Relaxed structures from a DFT study of Fe on Al's site in ScAl7N8 (Cm)

They can include metastable forms and reference structures, such as a clean host or a free molecule. Learned potentials proposed many of the starting structures, and made any amorphous part.

A periodic cell (Al55FeN64Sc8, charge -1, atomic moments summing to 3.7 μB), relaxed in r2SCAN:
128
Lattice="-10.0372 -6.3218 -0.0035 10.0372 -6.3218 0.0035 0.0141 -6.3218 10.9645" pbc="T T T"
Sc -5.027 -9.454 0.006
N -2.947 -9.484 0.002
Al 0.031 -9.488 0.029
N 1.971 -9.486 0.011
N -2.806 -6.322 0.004
N 2.017 -6.322 0.005
Al 5.037 -6.322 0.03
N 6.992 -6.322 0.021
Sc -5.027 -3.19 0.006
N -2.947 -3.161 0.002
Al 0.03 -3.156 0.029
N 1.97 -3.158 0.012
Al -2.473 -11.048 0.942
Al -2.451 -7.914 0.942
Al 2.532 -7.887 0.941
Al 7.564 -7.918 0.946
Al 2.531 -4.757 0.941
Al -2.451 -4.73 0.942
Al 2.543 -11.076 0.957
N -0.588 -10.978 0.99
N -0.56 -8.023 1.011
Al -7.495 -7.89 0.954
N 4.422 -7.81 0.983
N 4.421 -4.833 0.983
N -0.56 -4.621 1.011
N -0.589 -1.666 0.99
N -5.653 -7.883 1.067
N -5.652 -4.761 1.067
Al 5.035 -7.89 2.744
Al 5.035 -4.754 2.744
N -3.089 -11.077 2.753
N 1.918 -11.051 2.772
Al 0.019 -11.047 2.752
N -8.119 -7.914 2.769
Al -4.988 -7.886 2.765
N -3.076 -7.887 2.76
Al 0.037 -7.927 2.758
N 1.942 -7.919 2.767
N 6.948 -7.889 2.757
Al -4.987 -4.757 2.765
N -3.076 -4.757 2.76
Al 0.037 -4.717 2.758
N 1.943 -4.725 2.767
Al 0.019 -1.596 2.752
N 4.392 -6.322 3.546
Al 2.505 -12.644 3.646
Al -2.516 -9.482 3.639
N -0.634 -9.487 3.553
Al 7.521 -9.484 3.642
N -5.648 -6.322 3.569
Al 2.51 -6.322 3.646
N -0.634 -3.157 3.553
Al -2.449 -12.644 3.654
N -0.535 -12.644 3.664
Al -7.454 -9.478 3.657
N -5.539 -9.487 3.681
Al 2.583 -9.488 3.66
N 4.498 -9.478 3.685
Al -2.437 -6.322 3.655
N -0.517 -6.322 3.668
N -2.955 -12.644 5.478
Al 0.032 -12.644 5.507
N 1.984 -12.644 5.504
Sc 5.02 -12.643 5.497
N -7.972 -9.481 5.479
Al -4.982 -9.476 5.511
N -3.028 -9.479 5.498
Sc -0.004 -9.48 5.482
N 2.065 -9.485 5.483
Al 5.055 -9.489 5.514
N 7.009 -9.486 5.501
Sc 10.033 -9.486 5.486
N -2.946 -6.322 5.482
Al 0.035 -6.322 5.517
N 1.989 -6.322 5.504
Sc 5.008 -6.322 5.484
Al -2.464 -14.21 6.423
Al 2.555 -14.24 6.429
Al -2.464 -11.077 6.423
Al 7.57 -11.079 6.435
Al -7.481 -11.044 6.428
Al 2.555 -11.048 6.429
Al -2.467 -7.887 6.431
Al 2.556 -7.921 6.431
N -0.581 -14.133 6.462
N -0.581 -11.154 6.462
N -5.601 -10.956 6.45
N 4.437 -10.972 6.48
N -5.6 -7.993 6.476
N 4.436 -8.008 6.454
N -0.585 -7.808 6.476
N -0.585 -4.836 6.475
N -3.067 -14.241 8.229
Al 0.045 -14.211 8.22
N 1.948 -14.214 8.236
N -8.105 -11.072 8.232
Al 0.045 -11.077 8.22
N 1.948 -11.074 8.236
Al -4.981 -11.042 8.21
N -3.067 -11.047 8.23
Al 5.046 -11.041 8.243
N 6.958 -11.049 8.245
Al -4.991 -7.924 8.239
N -3.08 -7.917 8.242
Al 0.03 -7.884 8.234
N 1.931 -7.894 8.236
Al 5.056 -7.924 8.213
Al 0.031 -4.76 8.234
N -5.566 -12.644 8.991
N -0.59 -12.644 8.985
N -5.644 -9.489 9.024
N 4.393 -9.476 9.027
N -0.633 -6.322 9.027
Al -2.434 -15.8 9.144
N -0.517 -15.802 9.142
Al 2.513 -15.809 9.126
Al -7.446 -12.644 9.124
Al -2.476 -12.644 9.115
N 4.488 -12.643 9.148
Al 7.522 -12.644 9.131
Al -2.434 -9.488 9.143
N -0.518 -9.485 9.143
Al 2.512 -9.479 9.126
Al 2.564 -12.644 9.154
Fe -4.998 -12.644 10.935
N -7.963 -12.644 10.955
Sc -0.086 -12.644 10.962
Sc 10.044 -12.644 10.962

A periodic cell (Al55FeN64Sc8, charge +1, atomic moments summing to 3.7 μB), relaxed in r2SCAN:
128
Lattice="-10.0372 -6.3218 -0.0035 10.0372 -6.3218 0.0035 0.0141 -6.3218 10.9645" pbc="T T T"
Sc -5.043 -9.451 -0.002
N -2.975 -9.472 0.002
Al 0.033 -9.483 0.031
N 2.003 -9.494 0.026
Fe -4.996 -6.32 0.027
N -3.005 -6.305 0.013
N 2.075 -6.325 0.002
Al 5.059 -6.322 0.027
N 7.014 -6.319 0.018
Sc -5.031 -3.192 0.004
N -2.967 -3.162 0.004
Al 0.032 -3.16 0.03
N 1.996 -3.157 0.022
Al -2.478 -11.041 0.949
Al 2.561 -7.887 0.95
Al 2.557 -4.76 0.949
Al 2.482 -11.1 0.957
N -0.59 -10.96 0.994
N -0.58 -7.994 0.989
Al -7.564 -7.874 0.951
Al -2.455 -7.925 0.956
Al 7.564 -7.916 0.952
N 4.45 -7.825 0.981
N -5.652 -7.736 1.022
N -5.625 -4.912 1.037
N 4.447 -4.819 0.979
Al -2.448 -4.71 0.958
N -0.575 -4.645 0.993
N -0.585 -1.678 0.993
Al -4.982 -11.081 2.743
Al 5.058 -7.883 2.749
N -3.079 -11.075 2.758
N 1.928 -11.055 2.766
Al 0.016 -11.043 2.757
N -8.109 -7.912 2.764
Al -4.975 -7.864 2.797
N -3.081 -7.882 2.755
Al 0.037 -7.921 2.752
N 1.945 -7.92 2.756
N 6.961 -7.89 2.762
Al -4.964 -4.772 2.81
N -3.074 -4.757 2.76
Al 0.039 -4.721 2.754
N 1.946 -4.726 2.758
Al 0.017 -1.598 2.758
N -0.631 -9.477 3.547
N 4.393 -6.321 3.536
N -5.542 -9.476 3.649
Al -2.511 -9.483 3.644
N -5.652 -6.32 3.573
Al 2.509 -6.323 3.641
N -0.627 -3.163 3.55
Al -2.441 -12.643 3.66
N -0.526 -12.642 3.667
Al 2.497 -12.644 3.66
Al -7.462 -9.482 3.658
Al 2.576 -9.486 3.66
N 4.497 -9.486 3.655
Al 7.532 -9.479 3.651
Al -2.426 -6.321 3.667
N -0.514 -6.322 3.662
N -2.951 -12.645 5.481
Al 0.034 -12.645 5.516
N 1.988 -12.647 5.51
Sc 5.018 -12.648 5.511
N -7.963 -9.485 5.48
Al -4.978 -9.483 5.51
N -3.029 -9.482 5.496
Sc -0.001 -9.485 5.48
N 2.072 -9.487 5.482
Al 5.061 -9.487 5.513
N 7.011 -9.485 5.502
Sc 10.039 -9.483 5.487
N -2.947 -6.323 5.485
Al 0.043 -6.324 5.512
N 1.998 -6.324 5.498
Sc 5.014 -6.325 5.476
Al -2.459 -14.21 6.425
Al 2.557 -14.243 6.436
Al -7.479 -11.051 6.424
Al -2.461 -11.078 6.423
Al 2.558 -11.05 6.433
Al 7.581 -11.078 6.433
Al -2.457 -7.89 6.429
Al 2.557 -7.921 6.426
N -0.577 -14.132 6.475
N -0.579 -11.157 6.474
N -5.594 -10.972 6.465
N 4.443 -10.968 6.479
N -5.596 -8.005 6.479
N 4.442 -8.002 6.465
N -0.575 -7.811 6.468
N -0.573 -4.836 6.47
N -3.072 -14.24 8.237
Al 0.039 -14.21 8.233
N 1.948 -14.217 8.248
N -8.09 -11.079 8.237
Al 0.038 -11.082 8.231
N 1.946 -11.08 8.245
Al 5.06 -11.05 8.237
Al -4.971 -11.037 8.216
N -3.072 -11.05 8.236
N 6.966 -11.048 8.244
Al -4.977 -7.925 8.235
N -3.071 -7.921 8.239
Al 0.032 -7.889 8.228
N 1.942 -7.897 8.237
Al 5.065 -7.941 8.215
Al 0.035 -4.76 8.23
N -0.616 -12.646 9.029
N -5.628 -9.49 9.042
N 4.405 -9.488 9.039
N -0.622 -6.324 9.018
Al -2.431 -15.804 9.141
Al 2.52 -15.81 9.126
Al -7.477 -12.652 9.131
N -5.55 -12.66 9.108
Al -2.494 -12.643 9.103
Al 2.595 -12.647 9.141
N 4.513 -12.648 9.149
Al 7.533 -12.645 9.12
Al -2.431 -9.484 9.141
Al 2.515 -9.487 9.122
N -0.512 -15.807 9.154
N -0.513 -9.485 9.152
N -7.997 -12.644 10.953
Sc 0.015 -12.641 10.962
Sc 9.999 -12.64 10.962

A periodic cell (Al55FeN64Sc8, charge +3, atomic moments summing to 1.9 μB), relaxed in r2SCAN:
128
Lattice="-10.0372 -6.3218 -0.0035 10.0372 -6.3218 0.0035 0.0141 -6.3218 10.9645" pbc="T T T"
N -2.984 -9.481 0.001
Al 0.026 -9.473 0.026
N 2.009 -9.484 0.028
Sc 4.994 -9.489 0.002
N -8.032 -6.322 -0.001
Fe -5.019 -6.323 0.019
N -3.193 -6.321 0.023
N 2.103 -6.322 0.005
Al 5.073 -6.322 0.022
N 7.032 -6.322 0.019
Sc 9.943 -6.321 0.002
N -2.984 -3.162 0.001
Al 0.025 -3.17 0.026
N 2.009 -3.16 0.028
Sc 4.994 -3.157 0.002
Al 2.425 -11.091 0.946
Al -7.612 -7.874 0.943
Al -2.473 -11.049 0.956
N -0.582 -10.947 0.997
Al -2.465 -7.979 0.984
N -0.607 -7.972 0.98
Al 2.575 -7.88 0.959
Al 7.564 -7.916 0.96
N 4.461 -7.821 0.983
N -5.6 -7.67 0.973
N -5.599 -4.975 0.974
Al 2.574 -4.764 0.959
N 4.461 -4.824 0.983
Al -2.465 -4.664 0.984
N -0.606 -4.672 0.98
N -0.582 -1.696 0.996
Al -4.972 -11.091 2.747
N -3.072 -11.078 2.762
N 1.943 -11.051 2.759
Al 0.016 -11.04 2.761
N -8.094 -7.916 2.755
Al -4.956 -7.878 2.828
N -3.083 -7.888 2.761
Al 0.033 -7.913 2.756
N 1.94 -7.915 2.751
Al 5.065 -7.876 2.751
N 6.965 -7.888 2.766
Al -4.956 -4.767 2.828
N -3.083 -4.756 2.761
Al 0.033 -4.731 2.756
N 1.94 -4.73 2.752
Al 0.016 -1.603 2.761
N -0.625 -9.473 3.547
N -5.66 -6.322 3.533
N 4.393 -6.322 3.542
N -0.625 -3.171 3.547
N -5.543 -9.479 3.642
N 4.495 -9.487 3.645
Al 2.507 -6.322 3.644
Al -2.434 -12.644 3.665
N -0.513 -12.644 3.67
Al 2.483 -12.644 3.658
Al -7.466 -9.492 3.658
Al -2.501 -9.496 3.656
Al 2.572 -9.474 3.661
Al 7.536 -9.47 3.66
Al -2.42 -6.322 3.675
N -0.518 -6.322 3.664
Sc 0.003 -15.802 5.486
N -2.955 -12.644 5.484
Al 0.038 -12.644 5.524
N 1.995 -12.644 5.506
Sc 5.005 -12.644 5.503
N -7.959 -9.483 5.479
Al -4.98 -9.48 5.516
N -3.036 -9.483 5.498
Sc 0.004 -9.486 5.486
N 2.079 -9.482 5.483
Al 5.057 -9.485 5.519
N 7.002 -9.482 5.502
N -2.962 -6.322 5.48
Al 0.043 -6.322 5.515
N 1.997 -6.322 5.501
Sc 5.012 -6.322 5.48
Al -2.459 -14.212 6.414
Al 2.552 -14.24 6.435
Al -7.491 -11.051 6.422
Al -2.459 -11.076 6.414
Al 7.579 -11.078 6.429
Al 2.553 -11.048 6.435
Al -2.458 -7.887 6.426
Al 2.547 -7.914 6.426
N -0.582 -14.128 6.484
N -0.582 -11.158 6.484
N -5.603 -10.975 6.486
N 4.44 -10.966 6.48
N -5.598 -8 6.477
N 4.434 -7.991 6.49
N -0.575 -7.811 6.469
N -0.575 -4.832 6.469
N -3.083 -14.244 8.24
Al 0.032 -14.207 8.238
N 1.94 -14.203 8.25
N -8.082 -11.074 8.245
Al 0.032 -11.08 8.238
N 1.94 -11.085 8.249
Al 5.068 -11.061 8.233
Al -4.961 -10.97 8.213
N -3.082 -11.043 8.24
N 6.97 -11.045 8.242
Al 5.076 -7.996 8.216
Al -4.969 -7.905 8.229
N -3.067 -7.92 8.238
Al 0.029 -7.888 8.226
N 1.956 -7.891 8.249
Al 0.029 -4.755 8.226
Al -2.515 -12.643 9.048
N -5.636 -9.464 9.047
N -0.614 -6.322 9.016
Al -2.426 -15.815 9.142
Al 2.509 -15.791 9.122
Al -7.549 -12.643 9.148
N -0.655 -12.644 9.06
Al 2.607 -12.644 9.14
N 4.52 -12.644 9.148
Al 7.537 -12.643 9.114
Al -2.426 -9.471 9.141
Al 2.508 -9.497 9.122
N 4.4 -9.502 9.051
N -0.512 -15.803 9.155
N -5.526 -12.643 9.231
N -0.511 -9.484 9.154
Sc 0.066 -12.644 10.962

A periodic cell (Al55FeN64Sc8, charge -2, atomic moments summing to 2.9 μB), relaxed in r2SCAN:
128
Lattice="-10.0372 -6.3218 -0.0035 10.0372 -6.3218 0.0035 0.0141 -6.3218 10.9645" pbc="T T T"
N -2.958 -9.488 0.005
Al 0.021 -9.492 0.033
N 1.942 -9.487 0.009
Sc -5.051 -9.426 0.013
Sc -0.15 -6.325 0.001
N 1.997 -6.326 0.006
Al 5.026 -6.337 0.04
N 6.988 -6.318 0.02
Fe -4.789 -6.054 0.03
N 1.966 -3.152 0.013
Al 0.021 -3.149 0.036
Al -2.489 -11.049 0.944
Al -7.469 -7.866 0.946
Al 2.538 -7.897 0.932
Al 7.562 -7.91 0.947
Al 2.523 -4.758 0.936
Al -2.488 -4.733 0.916
Al 2.502 -11.074 0.969
N -0.604 -10.979 1
N -0.557 -8.038 1.025
Al -2.444 -7.936 0.95
N -5.639 -7.849 1.046
N 4.424 -7.833 0.978
N 4.415 -4.836 0.984
N -0.57 -4.611 1.014
N -0.59 -1.656 1
N -5.74 -4.727 1.148
Al -4.997 -7.872 2.742
Al 5.027 -7.899 2.736
Al 5.029 -4.753 2.744
N -3.093 -11.076 2.76
Al 5.036 -11.077 2.79
Al -0.001 -11.047 2.764
N 1.887 -11.05 2.797
Al -10.015 -7.916 2.751
N -8.117 -7.909 2.771
N -3.078 -7.884 2.764
Al 0.043 -7.929 2.761
N 1.948 -7.922 2.771
N 6.945 -7.891 2.761
N -3.082 -4.758 2.762
Al 0.035 -4.715 2.751
N 1.942 -4.723 2.77
Al -2.527 -9.477 3.645
N -0.645 -9.481 3.561
Al 7.519 -9.487 3.64
N -5.651 -6.326 3.592
Al 2.514 -6.322 3.645
N 4.395 -6.323 3.553
N -0.634 -3.157 3.555
Al -2.462 -12.647 3.659
N -0.549 -12.648 3.671
Al 2.503 -12.64 3.651
Al -7.45 -9.473 3.655
N -5.537 -9.483 3.682
Al 2.583 -9.491 3.667
N 4.495 -9.474 3.706
Al -2.436 -6.32 3.652
N -0.514 -6.321 3.669
N -2.959 -12.645 5.485
Al 0.028 -12.645 5.51
N 1.977 -12.645 5.511
Sc 5.027 -12.646 5.504
N -7.967 -9.482 5.484
Al -4.986 -9.477 5.517
N -3.031 -9.476 5.503
Sc -0.003 -9.479 5.484
N 2.063 -9.484 5.493
Al 5.055 -9.488 5.522
N 7.009 -9.49 5.502
N -2.938 -6.321 5.483
Al 0.04 -6.32 5.517
N 1.995 -6.32 5.507
Sc 5.001 -6.32 5.502
Sc 0.002 -3.167 5.48
Al -2.467 -14.216 6.423
Al 2.557 -14.238 6.435
Al -2.47 -11.075 6.428
Al 7.573 -11.078 6.437
Al -7.468 -11.043 6.443
Al 2.556 -11.049 6.435
Al -2.465 -7.886 6.433
Al 2.561 -7.92 6.442
N -0.583 -14.139 6.459
N -0.583 -11.152 6.458
N -5.591 -10.95 6.469
N 4.437 -10.974 6.483
N -5.601 -7.991 6.478
N 4.438 -8.015 6.458
N -0.583 -7.805 6.474
N -0.583 -4.835 6.475
N -3.069 -14.249 8.224
Al 0.043 -14.215 8.22
N 1.942 -14.218 8.237
N -8.112 -11.075 8.238
Al 0.047 -11.075 8.218
N 1.948 -11.072 8.238
N 6.951 -11.051 8.244
N -3.059 -11.046 8.23
Al -5.001 -7.926 8.248
N -3.085 -7.914 8.237
Al 0.033 -7.881 8.235
N 1.926 -7.89 8.239
Al 5.046 -7.915 8.228
Al 0.03 -4.761 8.237
Al -4.987 -11.061 8.266
Al 5.037 -11.042 8.252
N -5.571 -12.664 8.984
N -0.58 -12.644 8.968
N -5.66 -9.476 9.017
N 4.387 -9.48 9.025
N -0.642 -6.322 9.023
Al -2.445 -15.801 9.148
N -0.529 -15.805 9.144
Al 2.511 -15.813 9.134
Al -2.47 -12.654 9.096
Al -7.421 -12.645 9.144
Al 7.516 -12.645 9.13
Al -2.429 -9.484 9.141
N -0.512 -9.482 9.137
Al 2.509 -9.473 9.13
Al 2.553 -12.646 9.16
N 4.481 -12.643 9.153
N -2.68 -12.681 10.95
N -7.995 -12.637 10.958
Sc 10.03 -12.642 10.963
Sc -4.982 -9.601 10.958
N -2.888 -9.452 10.956

A periodic cell (Al55FeN64Sc8, atomic moments summing to 4.6 μB), relaxed in r2SCAN:
128
Lattice="-10.0372 -6.3218 -0.0035 10.0372 -6.3218 0.0035 0.0141 -6.3218 10.9645" pbc="T T T"
N -2.952 -9.481 0
Al 0.035 -9.485 0.027
N 1.985 -9.485 0.014
Fe -4.978 -6.322 0.014
N -2.946 -6.322 0.017
N 2.057 -6.322 0
Al 5.052 -6.322 0.03
N 7.008 -6.322 0.019
N -2.952 -3.163 -0.001
Al 0.035 -3.158 0.027
N 1.985 -3.159 0.014
Al -2.467 -11.047 0.945
Al -7.504 -7.889 0.947
Al 2.551 -7.887 0.943
Al 7.57 -7.918 0.948
Al 2.551 -4.756 0.944
Al 2.533 -11.076 0.95
N -0.582 -10.972 0.989
N -0.569 -8.004 0.995
Al -2.449 -7.926 0.952
N -5.627 -7.835 1.027
N 4.438 -7.812 0.986
N -5.626 -4.808 1.026
N 4.438 -4.832 0.985
Al -2.449 -4.717 0.952
N -0.569 -4.639 0.995
N -0.582 -1.672 0.988
Al -4.987 -11.08 2.744
Al -10.01 -7.919 2.747
Al 5.051 -7.886 2.747
N -3.077 -11.077 2.756
N 1.934 -11.051 2.763
Al 0.027 -11.046 2.751
N -8.103 -7.915 2.759
Al -4.98 -7.885 2.767
N -3.074 -7.887 2.758
Al 0.041 -7.923 2.751
N 1.948 -7.919 2.759
N 6.96 -7.889 2.759
Al -4.979 -4.758 2.767
N -3.074 -4.757 2.758
Al 0.041 -4.72 2.751
N 1.948 -4.725 2.759
N -0.625 -9.482 3.547
N 4.398 -6.322 3.544
N -0.625 -3.161 3.547
Al 2.508 -12.644 3.645
Al -2.507 -9.484 3.642
Al 7.53 -9.482 3.646
N -5.644 -6.321 3.551
Al 2.515 -6.322 3.642
Al -2.439 -12.644 3.659
N -0.523 -12.643 3.665
Al -7.452 -9.481 3.656
N -5.534 -9.483 3.667
Al 2.585 -9.485 3.66
N 4.503 -9.482 3.67
Al -2.429 -6.322 3.659
N -0.512 -6.322 3.662
N -2.948 -12.643 5.482
Al 0.039 -12.644 5.512
N 1.992 -12.644 5.501
Sc 5.02 -12.643 5.489
N -7.966 -9.48 5.478
Al -4.976 -9.48 5.509
N -3.024 -9.482 5.498
Sc 0.001 -9.482 5.48
N 2.071 -9.485 5.482
Al 5.061 -9.486 5.512
N 7.013 -9.483 5.501
Sc 10.038 -9.483 5.484
N -2.946 -6.322 5.481
Al 0.043 -6.322 5.511
N 1.996 -6.322 5.499
Sc 5.017 -6.322 5.482
Al -2.458 -14.209 6.425
Al 2.56 -14.238 6.429
Al -2.458 -11.078 6.426
Al 7.579 -11.078 6.43
Al -7.478 -11.046 6.423
Al 2.56 -11.048 6.429
Al -2.459 -7.888 6.427
Al 2.56 -7.919 6.427
N -0.576 -14.131 6.47
N -0.575 -11.156 6.47
N -5.595 -10.962 6.458
N 4.444 -10.97 6.475
N -5.593 -7.995 6.471
N 4.442 -8.003 6.461
N -0.577 -7.808 6.47
N -0.577 -4.835 6.469
N -3.07 -14.24 8.236
Al 0.044 -14.207 8.228
N 1.95 -14.211 8.239
Al -10.001 -11.08 8.225
N -8.095 -11.074 8.232
Al 0.044 -11.08 8.228
N 1.95 -11.076 8.239
Al -4.979 -11.038 8.214
N -3.069 -11.048 8.237
Al 5.056 -11.044 8.235
N 6.965 -11.049 8.242
Al -4.981 -7.921 8.231
N -3.072 -7.917 8.238
Al 0.036 -7.885 8.229
N 1.942 -7.892 8.236
Al 5.058 -7.928 8.217
N -0.608 -12.644 9.017
N -5.637 -9.485 9.025
N 4.4 -9.481 9.029
N -0.619 -6.322 9.024
Al -2.428 -15.804 9.139
N -0.512 -15.803 9.145
Al 2.517 -15.806 9.123
Al -7.456 -12.644 9.125
N -5.553 -12.644 9.063
Al -2.489 -12.644 9.111
Al 2.587 -12.644 9.142
N 4.507 -12.644 9.147
Al 7.535 -12.644 9.126
Al -2.429 -9.483 9.139
N -0.512 -9.484 9.145
Al 2.517 -9.482 9.123
Sc -5.011 -15.795 10.961
N -7.957 -12.644 10.956
Sc -0.01 -12.644 10.963
Sc 10.041 -12.643 10.962
Sc -5.011 -9.493 10.961

A periodic cell (Al55FeN64Sc8, charge +2, atomic moments summing to 2.8 μB), relaxed in r2SCAN:
128
Lattice="-10.0372 -6.3218 -0.0035 10.0372 -6.3218 0.0035 0.0141 -6.3218 10.9645" pbc="T T T"
Sc -5.039 -9.456 0.002
N -2.975 -9.482 0
Al 0.029 -9.476 0.032
N 2.008 -9.488 0.031
Fe -5.041 -6.321 0.006
N 2.097 -6.322 0.004
Al 5.066 -6.322 0.029
N 7.02 -6.321 0.017
Sc -5.039 -3.188 0.003
N -2.975 -3.161 0
Al 0.028 -3.167 0.031
N 2.008 -3.155 0.032
Al -2.472 -11.05 0.951
Al 2.472 -11.091 0.963
N -0.581 -10.957 0.994
Al -2.48 -7.957 0.972
N -0.61 -7.976 0.982
Al -7.566 -7.873 0.959
Al 2.572 -7.883 0.957
Al 7.566 -7.914 0.954
N 4.458 -7.826 0.983
N -5.608 -7.702 1.026
N -5.606 -4.941 1.029
Al 2.572 -4.761 0.957
N 4.457 -4.817 0.983
Al -2.48 -4.686 0.972
N -0.61 -4.668 0.981
N -0.581 -1.686 0.993
Al -4.973 -11.085 2.747
N -3.071 -11.076 2.759
N 1.937 -11.054 2.768
Al 0.019 -11.042 2.76
N -8.1 -7.911 2.764
Al -4.968 -7.868 2.825
N -3.081 -7.885 2.763
Al 0.033 -7.915 2.752
N 1.941 -7.918 2.754
Al 5.064 -7.881 2.751
N 6.967 -7.89 2.763
Al -4.967 -4.774 2.827
N -3.081 -4.759 2.763
Al 0.033 -4.729 2.752
N 1.942 -4.726 2.754
Al 0.019 -1.601 2.76
N -0.626 -9.474 3.545
N 4.394 -6.322 3.535
N -0.625 -3.169 3.544
N -5.541 -9.48 3.649
N -5.651 -6.321 3.578
Al 2.509 -6.322 3.642
Al -2.435 -12.644 3.661
N -0.518 -12.644 3.669
Al 2.497 -12.643 3.669
Al -7.462 -9.485 3.661
Al -2.504 -9.49 3.651
Al 2.575 -9.48 3.665
N 4.496 -9.485 3.654
Al 7.533 -9.476 3.655
Al -2.423 -6.322 3.675
N -0.516 -6.322 3.663
N -2.947 -12.644 5.481
Al 0.039 -12.644 5.521
N 1.99 -12.644 5.515
Sc 5.019 -12.644 5.519
N -7.964 -9.48 5.483
Al -4.976 -9.481 5.512
N -3.026 -9.48 5.499
Sc 0.002 -9.485 5.483
N 2.074 -9.485 5.487
Al 5.062 -9.485 5.515
N 7.012 -9.486 5.502
Sc 10.039 -9.481 5.486
N -2.945 -6.322 5.488
Al 0.048 -6.322 5.513
N 2.002 -6.322 5.5
Sc 5.019 -6.322 5.474
Al -2.456 -14.212 6.416
Al 2.559 -14.239 6.438
Al -2.456 -11.076 6.416
Al 7.589 -11.077 6.434
Al -7.478 -11.047 6.421
Al 2.559 -11.049 6.438
Al -2.448 -7.888 6.43
Al 2.559 -7.918 6.425
N -0.576 -14.13 6.482
N -0.576 -11.158 6.481
N -5.594 -10.97 6.467
N 4.444 -10.962 6.485
N -5.593 -8.004 6.481
N 4.444 -7.995 6.47
N -0.565 -7.81 6.473
N -0.564 -4.833 6.472
N -3.072 -14.248 8.232
Al 0.033 -14.207 8.24
Al -9.998 -11.079 8.228
N -8.078 -11.075 8.241
Al 0.033 -11.081 8.239
Al 5.069 -11.051 8.238
Al -4.961 -11.003 8.204
N -3.072 -11.04 8.232
N 6.973 -11.048 8.244
Al 5.075 -7.963 8.207
Al -4.969 -7.915 8.235
N -3.065 -7.917 8.24
Al 0.038 -7.887 8.231
N 1.959 -7.891 8.245
N 1.943 -14.208 8.253
N 1.943 -11.08 8.253
N -5.628 -9.478 9.043
N 4.409 -9.489 9.046
N -0.608 -6.322 9.024
Al -2.425 -15.811 9.14
Al 2.519 -15.798 9.126
Al -7.488 -12.644 9.132
N -5.508 -12.645 9.132
Al -2.522 -12.644 9.063
N -0.649 -12.644 9.053
Al 2.609 -12.644 9.139
Al 7.543 -12.644 9.12
Al -2.426 -9.476 9.14
Al 2.519 -9.49 9.126
N -0.508 -15.805 9.157
N 4.522 -12.644 9.15
N -0.508 -9.482 9.156
N -7.97 -12.643 10.957
N -3.136 -12.643 10.96
Sc 0.053 -12.644 10.963
Sc 10.005 -12.643 10.967

A periodic cell (Al27FeN32Sc4, charge +3, net moment 2 μB), relaxed in HSE06:
64
Lattice="-5.0116 6.3218 5.4805 5.0116 6.3218 -5.4805 -5.0257 6.3218 -5.484" pbc="T T T"
Al 0.015 11.063 -8.217
N -0.625 9.504 -7.4
Al -2.514 9.474 -7.321
Al -2.425 12.642 -7.298
N -0.517 12.642 -7.302
Fe 0.033 6.32 -5.466
N 1.848 6.32 -5.466
Al -4.994 9.488 -5.463
N -3.015 9.467 -5.461
Sc -0.016 9.493 -5.49
N 2.038 9.494 -5.488
N -2.974 12.642 -5.489
Al -4.995 15.796 -5.464
N -3.015 15.817 -5.461
Al -2.466 11.084 -4.551
Al -2.466 14.201 -4.551
N -0.544 7.662 -4.54
Al -2.563 7.87 -4.547
N -5.619 7.984 -4.513
Al 2.553 7.996 -4.501
N -5.607 10.974 -4.48
N -0.578 11.139 -4.501
N -5.607 14.31 -4.48
N -5.619 17.3 -4.514
Al -4.958 10.959 -2.753
Al -4.958 14.324 -2.753
N -3.073 4.73 -2.744
Al 0.072 4.777 -2.661
N 1.945 4.75 -2.723
Al -4.997 7.9 -2.736
N -3.073 7.91 -2.744
Al 0.072 7.864 -2.662
N 1.945 7.889 -2.723
N -3.081 11.038 -2.733
Al 0.024 11.08 -2.738
N -3.081 14.246 -2.733
N -0.628 6.321 -1.943
N -5.637 9.458 -1.92
Al -2.519 12.642 -1.936
N -0.653 12.642 -1.922
Al -2.438 3.17 -1.832
N -0.518 3.174 -1.845
Al -2.521 6.32 -1.843
Al -7.527 9.487 -1.84
Al -2.439 9.47 -1.832
N -0.519 9.466 -1.845
Al -7.529 12.642 -1.82
N -5.506 12.642 -1.726
Al -4.973 6.32 0.029
N -3.021 6.32 0.009
Sc -0.015 6.32 0.011
Sc -5.028 9.47 -0.01
N -2.974 9.468 -0.008
N -7.995 12.642 -0.007
Sc -0.015 12.642 -0.01
Al -2.473 4.74 0.946
Al -2.474 7.9 0.946
Al -7.575 11.092 0.934
N -5.556 11.3 0.941
N -5.589 7.823 0.979
Al -2.459 10.966 0.98
Al -4.988 7.882 2.743
N -3.065 4.761 2.767
N -3.065 7.88 2.767
